Relaxed structures: Hf2TiMnAl3

In Hf2TiMnAl3, a fraction x of the Hf atoms was replaced by Zr. Every composition used one cell of 7 atoms with 2 of these sites, and the atoms and the lattice relaxed.

Hf2TiMnAl3 (P6mm), spin-polarized, relaxed in mBEEF (VASP) (doubtful):
{"group": "P6mm", "cell": {"a": 5.194, "c": 5.111}, "sites": [["Al", "3c", 0, 0.5, 0.4959], ["Hf", "2b", "1/3", "2/3", 0.9992], ["Mn", "1a", 0, 0, 0.2438], ["Ti", "1a", 0, 0, 0.7699]]}

HfZrTiMnAl3 (P3m1), spin-polarized, relaxed in PBEsol (our DFT code):
{"group": "P3m1", "cell": {"a": 5.157, "c": 5.014}, "sites": [["Al", "3d", 0.5001, 0.0002, 0.4943], ["Hf", "1c", "2/3", "1/3", 0.9994], ["Mn", "1a", 0, 0, 0.2396], ["Ti", "1a", 0, 0, 0.7802], ["Zr", "1b", "1/3", "2/3", 0.998]]}

HfZrTiMnAl3 (P3m1), spin-polarized, relaxed in mBEEF (VASP) (doubtful):
{"group": "P3m1", "cell": {"a": 5.214, "c": 5.136}, "sites": [["Al", "3d", 0.5002, 0.0004, 0.4919], ["Hf", "1c", "2/3", "1/3", 0.9969], ["Mn", "1a", 0, 0, 0.2602], ["Ti", "1a", 0, 0, 0.772], ["Zr", "1b", "1/3", "2/3", 0.9952]]}

Zr2TiMnAl3 (P6mm), spin-polarized, relaxed in PBEsol (our DFT code):
{"group": "P6mm", "cell": {"a": 5.172, "c": 5.037}, "sites": [["Al", "3c", 0, 0.5, 0.4939], ["Mn", "1a", 0, 0, 0.2445], ["Ti", "1a", 0, 0, 0.7775], ["Zr", "2b", "1/3", "2/3", 0.9982]]}

Zr2TiMnAl3 (P6mm), spin-polarized, relaxed in mBEEF (VASP) (doubtful):
{"group": "P6mm", "cell": {"a": 5.248, "c": 5.147}, "sites": [["Al", "3c", 0, 0.5, 0.4946], ["Mn", "1a", 0, 0, 0.2496], ["Ti", "1a", 0, 0, 0.7698], ["Zr", "2b", "1/3", "2/3", 0.9984]]}
